Relaxed surfaces of Ca2Fe2O5 (Pnma)

Miller indices refer to the conventional cell with roughly a = 5.4 Å, b = 14.8 Å, c = 5.6 Å. A slab's termination, or an adsorbate's site, needn't be the most stable one. Unless it was free, the lattice is the bulk crystal's, which may come from another functional.

A (142) slab (40 Ca, 40 Fe and 100 O atoms), relaxed in r2SCAN+U with the first 76 atoms held:
180
Lattice="12.2495 0 0 -5.1091 17.7439 0 0 0 26.8086" pbc="T T F"
Ca 7.353 0.876 11.3
Fe 9.695 2.792 11.31
Ca -0.212 4.708 11.319
Fe 7.14 11.663 11.31
O -0.654 2.315 11.544
Fe 0.163 15.997 11.461
O 1.199 0.127 11.56
O 0.027 7.025 11.608
O 9.228 7.01 11.63
Ca 4.635 9.549 11.593
O 2.707 11.126 11.633
O -3.209 11.622 11.84
O 3.492 13.814 11.817
O 5.262 2.69 11.928
Fe 3.538 15.655 11.965
O -0.603 17.604 11.955
Ca 3.379 4.13 12.172
Ca 1.207 12.96 12.233
O 6.799 13.546 12.212
Fe 1.146 2.094 12.339
Fe -1.408 10.966 12.339
Ca 8.226 8.971 12.446
Ca 11.164 0.058 12.507
O 2.635 8.385 12.467
O 10.037 4.328 12.724
Fe 5.895 6.276 12.714
O 9.281 1.497 12.751
O 0.393 10.309 12.839
O 5.942 8.117 12.862
O 6.726 10.805 13.046
O 0.206 14.921 13.049
O 2.947 1.873 13.135
O 1.094 4.06 13.119
Ca 4.798 12.382 13.086
O -2.843 14.906 13.071
Fe 9.27 5.935 13.218
Fe 4.847 1.396 13.369
Ca 7.19 3.312 13.379
Fe 2.293 10.268 13.369
Ca -2.604 17.224 13.36
Fe 7.565 14.601 13.521
O 6.748 0.919 13.604
O 3.492 16.475 13.62
O 4.38 5.615 13.69
O 7.429 5.63 13.668
Ca -0.212 8.153 13.653
O -2.14 9.731 13.693
O 4.193 10.226 13.9
O -1.356 12.418 13.877
O 0.414 1.294 13.988
Fe -1.309 14.26 14.025
O 6.799 16.208 14.015
Ca 10.781 2.734 14.232
Ca 8.609 11.564 14.293
O 1.951 12.151 14.272
Fe 8.549 0.698 14.399
Fe 5.994 9.57 14.399
O 10.037 6.989 14.527
Ca 3.379 7.575 14.506
Ca 1.207 16.406 14.567
O 4.433 0.101 14.811
O 5.189 2.932 14.784
Fe 1.048 4.88 14.774
O 1.094 6.721 14.922
O 7.795 8.913 14.899
O 1.879 9.409 15.106
Ca -0.049 10.987 15.145
O 4.559 13.51 15.131
O 7.608 13.525 15.109
O 10.349 0.477 15.195
O 8.496 2.664 15.179
Fe 4.423 4.539 15.277
Fe 0 0 15.429
Ca 2.342 1.916 15.439
Fe -2.555 8.872 15.429
Ca 4.798 15.828 15.42
O 7.085 10.022 7.883
O 3.409 17.148 8.209
Ca 7.71 1.861 8.293
Ca 5.724 11.763 8.502
O 6.974 4.084 8.704
O 0.707 4.225 8.747
Fe 3.337 9.14 8.74
O 3.503 10.904 8.745
O -1.722 12.619 8.723
O 11.769 0.179 8.893
O 7.364 7.068 8.934
Ca 5.39 5.911 8.994
Fe 6.835 8.739 9.02
O 4.372 13.641 8.984
Ca 2.68 15.118 8.973
Ca -0.485 2.456 9.206
O 4.899 8.303 9.218
Ca -3.038 10.945 9.271
Fe 4.83 17.503 9.28
O 4.194 3.866 9.417
Fe 2.333 4.209 9.478
Fe -0.271 13.27 9.547
O 6.032 1.529 9.586
O 1.864 8.533 9.604
O 7.547 12.524 9.639
O 1.622 13.069 9.666
O 9.358 1.445 9.85
O -4.194 15.378 9.892
Fe -4.305 17.119 9.944
O 10.23 3.992 10.028
Ca 8.339 5.335 10.078
Fe 5.991 3.416 10.187
Fe 3.431 12.4 10.192
O -0.71 14.999 10.188
Ca 6.09 14.351 10.256
Ca 3.916 1.431 10.449
Ca 0.796 10.428 10.438
O 7.35 9.659 10.469
O -1.446 9.704 10.564
O 2.003 2.748 10.687
O 2.436 5.663 10.731
Ca -2.844 13.791 10.737
O 5.215 11.652 10.805
Fe -1.513 7.894 10.922
O 4.965 16.383 10.869
O 2.003 16.247 10.989
O 5.99 5.399 11.083
Fe 1.833 7.36 11.113
O -0.549 12.249 11.139
O 7.896 3.247 11.221
O -3.237 17.253 15.537
Ca 7.236 6.781 15.56
Fe 2.76 13.168 15.622
O -1.23 15.258 15.615
O 5.205 8.306 15.678
O -0.39 4.198 15.806
O 2.602 4.291 15.75
O -0.663 8.846 15.952
O 2.141 14.848 16.042
O 2.609 17.717 16.035
O 6.063 11.005 16.117
O -2.762 10.751 16.203
Fe 6.105 12.897 16.171
Ca 3.798 10.164 16.257
Ca 5.823 1.302 16.364
Fe -1.498 17.088 16.412
O 5.299 5.607 16.518
Ca -1.517 6.13 16.5
Fe 1.13 8.154 16.555
Ca -3.768 14.966 16.698
O 6.595 16.388 16.702
Fe 8.826 3.504 16.804
O 0.283 1.375 16.863
O 3.584 1.014 17.147
O 8.531 5.338 17.092
O 3.024 7.508 17.099
O 2.803 12.008 17.143
Fe 4.882 7.284 17.244
O 9.23 7.969 17.252
Fe 2.334 16.302 17.263
Fe -0.279 3.101 17.445
O -0.199 12.166 17.37
O 0.546 16.691 17.434
Ca 7.742 9.834 17.501
Ca 10.318 0.525 17.644
O 0.187 6.928 17.734
Fe -2.135 11.77 17.716
O 6.297 13.896 17.701
Ca -0.645 14.601 17.669
Ca 1.891 5.468 17.79
O -2.581 13.506 17.844
O 10.167 2.746 17.872
O 4.089 16.174 17.912
O -2.244 16.321 17.87
O 1.126 9.611 17.995
Fe 1.322 11.376 17.982
Fe 7.991 6.788 18.149
O 6.415 7.825 18.21
Ca -1.128 8.852 18.31
Fe 5.899 15.624 18.338
Ca 1.456 0.271 18.453
O 1.021 3.651 18.534
O -2.612 10.431 18.868
O 6.656 17.045 19.205

A (100) slab (16 Ca, 16 Fe and 40 O atoms), relaxed in r2SCAN+U:
72
Lattice="5.5939 0 0 0 14.6895 0 0 0 25.6832" pbc="T T F"
O 3.973 0.108 7.703
O 3.973 7.237 7.703
O 3.474 3.672 8.68
Fe 5.436 0.217 8.793
Ca 2.687 1.67 8.845
O 0.436 2.037 8.823
O 0.436 5.308 8.823
Ca 2.687 5.675 8.845
Fe 5.436 7.128 8.793
Fe 0.39 11.017 8.766
Ca 3.075 8.882 8.887
Ca 3.075 13.152 8.887
O 5.263 9.419 9.034
O 5.263 12.615 9.034
Fe 5.229 3.672 9.153
O 2.206 11.017 9.216
O 1.519 7.563 9.868
O 1.519 14.471 9.868
O 4.31 0.271 10.343
O 4.31 7.074 10.343
O 4.954 3.672 11.138
Fe 2.432 11.017 11.17
Ca 5.464 8.892 11.39
Ca 5.464 13.142 11.39
Fe 2.745 0.071 11.473
O 2.378 2.05 11.468
O 2.378 5.294 11.468
Fe 2.745 7.273 11.473
O 3.191 9.38 11.524
O 3.191 12.654 11.524
Ca 0.123 1.617 11.661
Ca 0.123 5.727 11.661
Fe 3.184 3.672 11.811
O 0.688 11.017 11.93
O 1.255 7.579 12.693
O 1.255 14.455 12.693
O 4.053 0.235 12.989
O 4.053 7.11 12.989
O 3.485 3.672 13.754
Fe 0.387 11.017 13.872
Ca 2.921 8.963 14.02
Ca 2.921 13.071 14.02
O 0.395 2.036 14.159
O 0.395 5.309 14.159
Fe 5.543 7.416 14.21
O 5.174 9.395 14.216
O 5.174 12.639 14.216
Fe 5.543 14.618 14.21
Ca 2.668 1.547 14.292
Ca 2.668 5.798 14.292
Fe 5.229 3.672 14.513
O 2.157 11.017 14.546
O 1.513 7.616 15.339
O 1.513 14.418 15.339
O 4.317 0.219 15.815
O 4.317 7.126 15.815
O 5.001 3.672 16.467
Fe 2.433 11.017 16.53
O 2.466 2.074 16.65
O 2.466 5.271 16.65
Ca 0.278 1.537 16.795
Ca 0.278 5.808 16.795
Ca 5.485 9.015 16.837
Ca 5.485 13.019 16.837
Fe 3.186 3.672 16.917
Fe 2.64 7.561 16.889
O 3.234 9.381 16.859
O 3.234 12.653 16.859
Fe 2.64 14.473 16.889
O 0.678 11.017 17.003
O 1.177 7.452 17.98
O 1.177 14.582 17.98

A (120) slab (24 Ca, 24 Fe and 60 O atoms), relaxed in r2SCAN+U:
108
Lattice="5.5939 0 0 0 18.2905 0 0 0 28.2736" pbc="T T F"
Ca 2.783 7.887 7.637
O 3.848 14.05 7.553
O 3.771 5.921 7.712
O 0.613 7.992 7.846
Ca 4.95 12.167 7.923
O 5.247 17.285 7.974
O 3.759 9.911 8.167
Fe 0.426 0.398 8.618
Fe 5.34 9.187 8.904
Fe 2.68 13.961 8.916
Fe 2.85 5.068 9.012
Ca 0.032 6.093 9.147
Ca 5.181 15.443 9.066
O 0.883 13.474 9.216
O 2.144 0.099 9.253
O 1.391 3.96 9.38
O 0.514 10.776 9.537
O 5.236 1.583 9.787
O 3.818 12.684 9.835
O 2.224 6.682 9.873
Ca 3.019 2.04 9.983
O 4.156 4.339 10.124
Ca 2.741 10.713 10.087
O 3.107 15.401 10.134
O 4.828 8.064 10.405
Fe 2.428 17.103 10.576
Fe 0.113 3.307 10.778
Fe 0.074 12.339 10.777
O 0.652 16.633 11.129
Fe 3.175 7.56 11.176
O 1.557 2.325 11.747
O 2.405 9.129 11.801
O 4.446 11.204 11.916
O 1.631 11.862 11.886
Ca 3.101 13.648 11.874
O 3.221 18.11 11.947
Ca 5.499 0.408 11.984
O 4.318 2.532 12.141
O 0.525 4.826 12.146
O 5.332 13.877 12.119
Ca 2.773 4.378 12.15
Ca 0.142 9.282 12.235
O 3.578 6.487 12.691
Fe 0.433 15.526 12.653
Fe 2.85 1.543 13.042
Fe 2.864 10.733 13.03
Fe 5.308 5.97 13.31
O 2.125 15.042 13.434
Ca 5.575 12.138 13.806
O 1.328 0.678 13.9
Ca 0.198 2.859 14.021
O 0.493 7.519 14.005
O 5.25 16.548 13.996
O 4.114 9.646 14.117
O 1.317 10.267 14.159
O 2.454 3.364 14.279
O 3.29 12.394 14.27
Ca 2.995 17.053 14.255
O 4.125 0.943 14.374
Ca 2.777 7.774 14.47
O 4.922 4.87 14.841
Fe 2.511 13.942 14.965
Fe 0.053 0.079 15.233
Fe 0.067 9.18 15.246
Fe 3.23 4.387 15.621
O 0.781 13.425 15.584
Ca 2.939 10.63 16.041
O 3.322 15.087 16.129
Ca 5.571 15.534 16.125
O 1.521 17.38 16.134
O 2.535 6.036 16.156
Ca 2.703 1.214 16.291
O 0.425 1.802 16.328
Ca 0.304 6.265 16.401
O 4.428 8.05 16.39
O 1.649 8.708 16.359
O 5.202 10.783 16.474
O 4.354 17.588 16.528
O 3.449 3.28 17.145
Fe 0.379 12.352 17.1
Fe 2.87 7.573 17.498
Fe 2.91 16.605 17.497
Fe 5.225 2.809 17.698
O 2.031 11.847 17.872
O 0.31 4.511 18.141
Ca 5.537 9.199 18.189
O 1.36 15.572 18.151
Ca 0.222 17.873 18.292
O 1.021 7.228 18.44
O 5.021 13.229 18.403
O 2.439 0.038 18.487
O 3.311 9.135 18.739
O 4.189 15.951 18.894
O 4.941 1.523 19.021
O 3.679 6.437 19.059
Ca 2.829 13.817 19.129
Ca 2.384 4.468 19.209
Fe 0.053 14.844 19.263
Fe 5.477 5.951 19.36
Fe 2.541 10.724 19.373
Fe 3.224 1.223 19.657
O 0.96 10 20.11
O 2.45 2.625 20.3
Ca 2.153 7.744 20.353
O 3.41 11.919 20.43
Ca 5.579 12.024 20.64
O 0.974 13.991 20.564
O 1.051 5.861 20.722

A (211) slab (40 Ca, 40 Fe and 100 O atoms), relaxed in r2SCAN+U with the first 68 atoms held:
180
Lattice="12.4442 0 0 -5.0292 14.8923 0 0 0 27.4141" pbc="T T F"
O 11.624 0.553 11.465
Fe 6.965 4.007 11.454
O -1.005 9.831 11.494
O 3.206 8.017 11.569
Ca 1.234 1.941 11.715
O 9.212 8.034 11.673
O 7.874 2.433 11.783
Ca 5.076 9.433 11.987
O -3.432 11.541 11.978
Fe -1.514 11.541 11.976
Fe 7.415 0.403 12.164
Fe -1.322 7.849 12.164
Ca 4.725 6.265 12.342
Fe -1.129 4.157 12.353
O 0.789 4.157 12.351
O 1.927 13.265 12.546
Ca -3.877 13.757 12.614
O 0.588 7.664 12.656
O -1.638 5.867 12.835
O 6.595 7.681 12.76
O 3.206 0.253 12.864
O 5.781 4.256 12.942
Fe 2.836 11.691 12.875
O 9.212 0.27 12.967
Ca 4.725 2.16 13.027
O 1.927 10.094 13.075
Ca 8.567 9.652 13.299
Fe 11.123 0.604 13.372
O 10.806 2.696 13.363
Ca 8.649 6.449 13.446
Fe 2.386 8.05 13.372
O 6.41 13.405 13.382
O 2.845 6.007 13.67
Ca 0.047 13.941 13.718
O 0.588 0.939 13.777
O -1.009 11.845 13.803
O 6.595 0.956 13.881
Fe 1.936 4.41 13.87
O 6.41 10.234 13.91
O -1.823 8.419 13.985
Ca 8.649 2.344 14.131
O 4.183 8.437 14.089
O 2.845 2.836 14.199
Ca 0.047 9.836 14.403
O 3.983 11.944 14.394
Fe 5.901 11.943 14.392
Fe 2.386 0.806 14.58
Fe 6.093 8.252 14.58
Fe 6.286 4.56 14.769
O 8.204 4.56 14.767
Ca -0.304 6.668 14.758
O -3.102 13.668 14.962
Ca 3.538 14.16 15.03
O 8.003 8.067 15.072
O 1.566 8.084 15.176
O 10.621 0.656 15.28
O 5.777 6.27 15.251
Fe -2.193 12.093 15.291
O 4.183 0.673 15.383
Ca -0.304 2.563 15.443
O 0.752 4.658 15.358
O -3.102 10.497 15.491
Ca 3.538 10.054 15.715
Fe 6.093 1.007 15.788
O 5.777 3.099 15.779
Fe -2.643 8.453 15.788
O 1.38 13.808 15.798
Ca 3.62 6.852 15.862
O 10.884 3.335 7.582
Fe 9.108 3.201 7.736
Ca 2.702 5.51 8.008
O 4.499 6.842 7.997
Ca 6.452 13.118 8.016
O -4.169 14.42 8.048
O -0.511 8.95 8.133
O 3.375 3.415 8.202
O 8.325 4.723 8.225
Fe 0.308 10.595 8.188
O -0.578 12.093 8.152
O 2.068 14.388 8.187
Ca 2.389 1.394 8.377
O 8.434 1.696 8.538
O 0.425 5.369 8.585
O 4.241 12.701 8.557
Fe 0.098 7.254 8.743
Ca 6.4 8.956 8.695
Fe 3.708 14.611 8.697
Ca 6.379 5.729 8.81
O 10.561 0.095 8.891
O -3.671 11.004 8.909
Ca -2.456 13.092 8.923
O 4.161 0.155 9.031
Fe -0.424 3.69 8.957
O 8.132 7.591 9.116
Ca 6.18 1.444 9.231
O 4.297 9.561 9.202
O 1.84 7.605 9.292
O 1.673 11.005 9.431
O 0.509 2.154 9.459
Fe 3.575 11.229 9.502
Fe 3.829 7.679 9.595
Ca -2.511 9.107 9.57
Fe 0.023 0.191 9.689
Ca 9.578 5.802 9.843
Ca 0.832 13.281 9.776
Fe 3.955 3.685 9.95
O 5.869 3.719 9.933
O 6.964 12.918 10.187
O -0.982 7.213 10.258
O 5.621 7.355 10.33
O 3.396 5.42 10.359
O 10.84 3.904 10.498
Fe 7.847 11.32 10.485
O 3.294 14.713 10.508
Ca 9.785 1.77 10.646
O -3.258 14.826 10.567
O 6.993 9.694 10.775
Fe 3.714 0.212 10.936
O 3.408 2.272 11.015
Fe 7.433 7.659 11.008
Ca 1.263 9.315 10.989
O -1.079 13.027 10.997
Ca 1.411 6.067 11.166
O 5.651 0.533 11.308
O 7.829 5.627 11.251
O 3.991 11.453 11.365
Ca 5.111 13.52 11.352
O 10.248 6.472 16.052
Ca 7.425 14.331 16.107
O 7.982 1.294 16.2
O 6.399 12.239 16.229
O 1.618 1.41 16.287
Fe 9.369 4.861 16.278
Ca 3.568 2.809 16.374
O 5.619 8.88 16.351
O 1.43 10.658 16.373
O -0.869 8.884 16.495
O 10.248 3.237 16.561
Ca 7.465 10.235 16.7
O -1.094 12.362 16.836
Fe 0.845 12.359 16.826
Fe 9.798 1.027 17.069
Fe 1.062 8.5 17.113
Fe 1.16 4.925 17.237
O 3.101 4.915 17.225
Ca 7.199 7.013 17.208
O 4.279 13.983 17.276
Ca -1.539 14.563 17.381
O 0.543 6.608 17.536
O 8.967 8.52 17.559
O 3.036 8.561 17.551
O 8.249 5.066 17.74
O 11.661 1.129 17.798
Ca 7.301 3.034 17.781
Fe 5.215 12.446 17.774
O 5.621 1.036 17.865
O 4.353 10.812 17.974
Fe 1.076 1.492 18.113
Fe 4.926 8.865 18.113
O -3.682 14.23 18.139
O 0.559 3.441 18.184
O 5.097 6.837 18.215
Ca -1.407 10.449 18.191
Ca -1.424 7.495 18.372
Ca 2.425 14.645 18.375
Fe 4.416 5.238 18.528
O -3.673 11.138 18.644
O 1.426 12.637 18.571
O 2.862 1.557 18.748
O 8.941 1.701 18.693
Ca 10.786 3.012 18.713
O 0.432 9.256 18.75
Ca 2.219 10.547 18.782
O 6.64 9.042 18.916
Fe 4.578 2.132 19.021
Fe 8.073 12.788 18.996
O 5.387 3.816 19.084
O 6.312 12.787 19.194
Fe 8.464 9.296 19.271
O -2.371 8.874 19.917

A (011) slab (32 Ca, 32 Fe and 80 O atoms), relaxed in r2SCAN+U with the first 60 atoms held:
144
Lattice="10.8977 0 0 0 15.7186 0 0 0 25.4754" pbc="T T F"
Ca 5.295 6.415 10.803
Ca 10.744 6.415 10.803
Ca 2.878 14.274 10.803
Ca 8.327 14.274 10.803
Fe 2.43 4.3 11.097
Fe 7.879 4.3 11.097
Fe 0.294 12.159 11.097
Fe 5.743 12.159 11.097
O 3.969 0.701 11.225
O 9.418 0.701 11.225
O 4.204 8.56 11.225
O 9.653 8.56 11.225
O 2.887 6.083 11.262
O 8.336 6.083 11.262
O 5.286 13.942 11.262
O 10.735 13.942 11.262
O 1.245 0.786 11.449
O 6.694 0.786 11.449
O 1.479 8.646 11.449
O 6.928 8.646 11.449
Ca 5.295 2.525 12.284
Ca 10.744 2.525 12.284
Ca 2.878 10.385 12.284
Ca 8.327 10.385 12.284
O 2.887 3.079 12.406
O 8.336 3.079 12.406
O 5.286 10.938 12.406
O 10.735 10.938 12.406
Fe 2.724 0.995 12.738
Fe 8.173 0.995 12.738
Fe 0 8.855 12.738
Fe 5.449 8.855 12.738
O 0.163 6.771 13.07
O 5.612 6.771 13.07
O 2.562 14.631 13.07
O 8.011 14.631 13.07
Ca 2.571 7.325 13.192
Ca 8.02 7.325 13.192
Ca 0.153 15.184 13.192
Ca 5.602 15.184 13.192
O 4.204 1.205 14.026
O 9.653 1.205 14.026
O 3.969 9.064 14.026
O 9.418 9.064 14.026
O 0.163 3.767 14.214
O 5.612 3.767 14.214
O 2.562 11.626 14.214
O 8.011 11.626 14.214
O 1.479 1.29 14.25
O 6.928 1.29 14.25
O 1.245 9.149 14.25
O 6.694 9.149 14.25
Fe 5.155 5.55 14.379
Fe 10.603 5.55 14.379
Fe 3.019 13.409 14.379
Fe 8.467 13.409 14.379
Ca 2.571 3.435 14.673
Ca 8.02 3.435 14.673
Ca 0.153 11.294 14.673
Ca 5.602 11.294 14.673
O 0.719 4.58 7.756
O 2.006 12.439 7.757
O 5.335 4.766 7.855
O 8.287 12.625 7.855
Fe 0.004 6.259 8.007
Fe 2.721 14.119 8.007
Ca 3.07 5.481 8.112
Ca 10.552 13.34 8.112
Ca 7.483 5.533 8.203
Ca 6.139 13.392 8.203
O 9.374 7.009 8.706
O 4.249 14.868 8.706
O 5.653 1.748 9.037
O 4 7.347 8.972
O 7.97 9.607 9.037
O 9.622 15.206 8.972
O 0.242 1.837 9.141
Fe 5.152 3.489 9.141
Fe 10.684 3.599 9.092
O 1.298 7.189 9.051
O 2.482 9.696 9.14
Fe 8.47 11.349 9.141
Fe 2.939 11.458 9.092
O 1.426 15.049 9.051
O 6.623 7.213 9.174
O 6.999 15.072 9.174
Ca 8.056 1.354 9.4
O 8.735 3.752 9.366
Ca 5.567 9.214 9.4
O 4.887 11.612 9.366
Ca 2.56 1.437 9.482
O 3.254 3.643 9.494
Ca 0.164 9.297 9.482
O 10.369 11.502 9.494
Fe 5.466 0.078 10.035
Fe 8.156 7.938 10.036
Fe 10.881 0.125 10.079
Fe 2.741 7.985 10.079
O 6.017 4.184 10.73
O 7.605 12.043 10.73
O 0.532 4.206 10.771
O 2.193 12.065 10.771
O 3.283 5.655 14.712
O 8.708 5.657 14.725
O 4.914 13.516 14.725
O 10.339 13.514 14.712
Fe 10.884 1.843 15.406
Fe 5.449 1.918 15.427
Fe 2.738 9.702 15.406
Fe 8.173 9.777 15.427
Ca 8.226 0.524 16.033
O 0.54 6.234 15.973
Ca 5.396 8.383 16.033
O 2.184 14.094 15.973
Ca 2.884 0.656 16.055
O 5.992 6.074 16.113
Ca 10.738 8.515 16.055
O 7.63 13.933 16.113
O 3.919 2.625 16.305
Fe 2.433 6.346 16.309
O 9.703 10.484 16.305
Fe 0.291 14.206 16.309
O 5.384 0.195 16.391
O 10.532 0.188 16.38
O 9.458 2.694 16.407
Fe 7.955 6.261 16.399
O 3.09 8.048 16.38
O 8.238 8.054 16.391
O 4.164 10.554 16.407
Fe 5.667 14.12 16.399
O 1.248 2.47 16.503
O 1.476 10.329 16.503
O 6.658 2.828 16.778
O 6.964 10.688 16.778
Ca 4.766 4.299 17.284
Ca 0.323 4.365 17.326
Ca 2.402 12.224 17.326
Ca 8.856 12.158 17.284
Fe 8.175 3.605 17.472
Fe 5.447 11.464 17.472
O 2.61 5.062 17.584
O 0.114 12.921 17.584
O 8.897 5.28 17.732
O 4.725 13.139 17.732

A (151) slab (40 Ca, 40 Fe and 100 O atoms, net moment 0.2 μB), relaxed in r2SCAN+U with the first 70 atoms held:
180
Lattice="7.8091 0 0 3.3916 24.4265 0 0 0 27.9452" pbc="T T F"
Fe 3.341 5.358 11.82
O 8.511 17.627 11.778
O 6.976 20.213 11.843
O 7.697 14.681 11.983
Fe 7.757 4.959 12.12
O 3.689 19.733 12.205
O 3.61 22.709 12.219
Ca 1.605 8.117 12.348
O 5.656 10.362 12.32
Ca 5.682 7.983 12.449
Fe 3.699 10.654 12.43
Fe 7.604 10.654 12.43
Ca 9.526 13.325 12.411
O 5.63 16.831 12.377
O 1.769 4.477 12.483
O 1.743 10.946 12.539
Ca 5.794 13.191 12.512
O 7.18 23.025 12.64
O 3.709 1.575 12.655
Fe 7.451 16.349 12.74
O 7.511 6.627 12.876
O 0.422 1.095 13.017
Fe 4.058 15.95 13.04
O 6.697 3.681 13.082
O 4.224 6.146 13.238
O 9.347 21.284 13.292
O 3.583 8.936 13.393
Ca 5.519 18.947 13.389
Ca 9.596 18.813 13.49
Fe 3.494 21.308 13.603
Fe 7.399 21.308 13.603
Ca 5.202 23.803 13.717
O 7.823 9.253 13.813
Ca 9.279 23.669 13.818
O 5.45 21.332 13.914
O 7.182 12.043 13.969
O 4.709 14.509 14.125
Fe 7.348 2.239 14.167
O 3.174 17.095 14.19
O 3.895 11.562 14.331
Fe 3.955 1.841 14.467
O 7.697 16.614 14.552
O 7.618 19.591 14.567
Ca 5.612 4.998 14.695
O 1.854 7.243 14.668
O 9.637 13.712 14.724
O 5.776 1.359 14.83
Ca 1.88 4.864 14.796
Fe 3.802 7.535 14.777
Fe 7.706 7.535 14.777
Ca 5.724 10.207 14.758
O 5.75 7.828 14.887
Ca 1.992 10.073 14.859
O 3.378 19.907 14.988
O 3.299 22.883 15.002
Fe 3.649 13.23 15.087
O 3.709 3.509 15.224
O 2.895 0.562 15.429
Fe 8.065 12.832 15.387
O 7.821 22.403 15.364
O 0.422 3.028 15.585
O 5.545 18.165 15.64
O 7.59 5.818 15.741
Ca 9.526 15.828 15.736
Ca 5.794 15.694 15.837
Fe 3.597 18.189 15.951
Fe 7.501 18.189 15.951
Ca 9.209 20.685 16.064
O 4.021 6.135 16.161
Ca 5.477 20.551 16.165
O 7.84 1.558 7.791
O 3.772 4.908 8.298
O 7.765 6.95 8.573
O 7.104 10.149 8.725
Ca 1.802 0.641 8.793
Ca 5.99 0.562 8.801
O 5.748 3.183 8.761
Fe 7.703 2.931 8.999
Ca 1.655 5.571 9.027
Fe 10.79 21.524 9.01
Fe 3.887 3.333 9.081
Ca 5.875 5.601 9.101
O 1.975 3.157 9.19
O 7.641 15.468 9.262
Fe 7.211 8.474 9.406
O 7.004 18.29 9.414
O 10.815 23.346 9.425
O 4.496 20.592 9.453
O 3.967 1.522 9.645
Ca 5.684 16.619 9.819
O 3.585 17.546 9.845
O 7.448 23.108 9.842
Ca 9.121 10.991 9.907
O 9.62 13.397 9.911
Ca 5.538 11.155 10.002
O 5.445 13.874 9.972
O 9.532 20.149 9.972
O 5.538 7.704 10.087
Fe 3.735 8.208 10.096
Fe 7.532 13.936 10.143
Ca 9.507 16.387 10.117
O 7.619 4.602 10.272
O 3.431 10.028 10.349
O 7.615 1.702 10.425
Fe 3.616 13.785 10.368
Fe 3.486 19.291 10.389
Fe 7.928 19.149 10.623
O 2.643 6.772 10.718
O 4.264 4.14 10.839
O 1.927 0.029 10.974
O 7.992 9.181 10.99
O 7.4 12.126 11.006
Ca 5.592 21.881 10.965
Ca 9.067 22.095 11.146
Fe 7.262 24.393 11.204
Fe 11.179 24.363 11.283
Ca 5.632 2.441 11.432
Ca 1.882 2.364 11.515
O 5.836 0.064 11.56
O 3.874 12.431 11.621
O 3.121 15.144 11.629
O 9.41 18.176 16.202
O 3.377 8.971 16.332
O 7.262 14.126 16.376
O 8.828 11.47 16.481
Fe 6.945 23.549 16.497
O 7.91 8.381 16.67
O 3.783 16.42 16.73
Fe 3.637 23.11 16.81
O 5.876 4.01 16.969
O 3.781 13.596 16.958
Ca 6.049 1.701 17.06
Ca 1.836 2.007 17.056
Fe 3.929 4.407 17.115
Fe 7.768 4.458 17.061
Ca 1.952 7.209 17.135
Fe 7.608 10.158 17.093
O 5.811 10.679 17.062
O 1.954 4.671 17.196
O 5.434 22.657 17.196
Ca 6.134 6.985 17.307
O 7.291 19.759 17.397
O 7.837 0.389 17.533
O 7.389 16.79 17.586
O 3.762 19 17.688
O 8.042 24.359 17.743
Fe 4.247 9.804 17.805
O 10.481 21.819 17.829
O 3.831 2.676 17.999
O 9.574 15.016 18.035
Fe 3.647 15.184 18.146
Fe 7.533 14.828 18.158
Ca 1.898 12.58 18.284
Ca 5.49 12.61 18.292
O 5.475 15.015 18.407
Ca 9.545 17.583 18.445
Ca 5.354 17.566 18.476
O 7.436 5.515 18.639
O 3.632 11.243 18.744
O 8.14 2.852 18.806
O 4.886 8.258 18.757
Fe 3.302 20.319 18.92
O 7.607 13.194 18.981
Fe 4.038 1.193 19.082
O 4.218 5.205 19.127
Fe 7.638 20.393 19.114
Ca 6.025 3.816 19.345
Ca 9.384 23.309 19.343
O 2.289 0.738 19.399
Fe 0.351 0.987 19.415
Ca 1.649 4.797 19.397
O 2.151 7.032 19.442
O 3.535 16.438 19.365
O 9.355 19.665 19.454
Fe 3.914 6.972 19.58
O 4.999 20.497 19.595
O 5.792 1.46 19.661
O 7.575 22.074 19.713
Ca 5.411 22.75 19.651
O 3.487 23.819 20.272
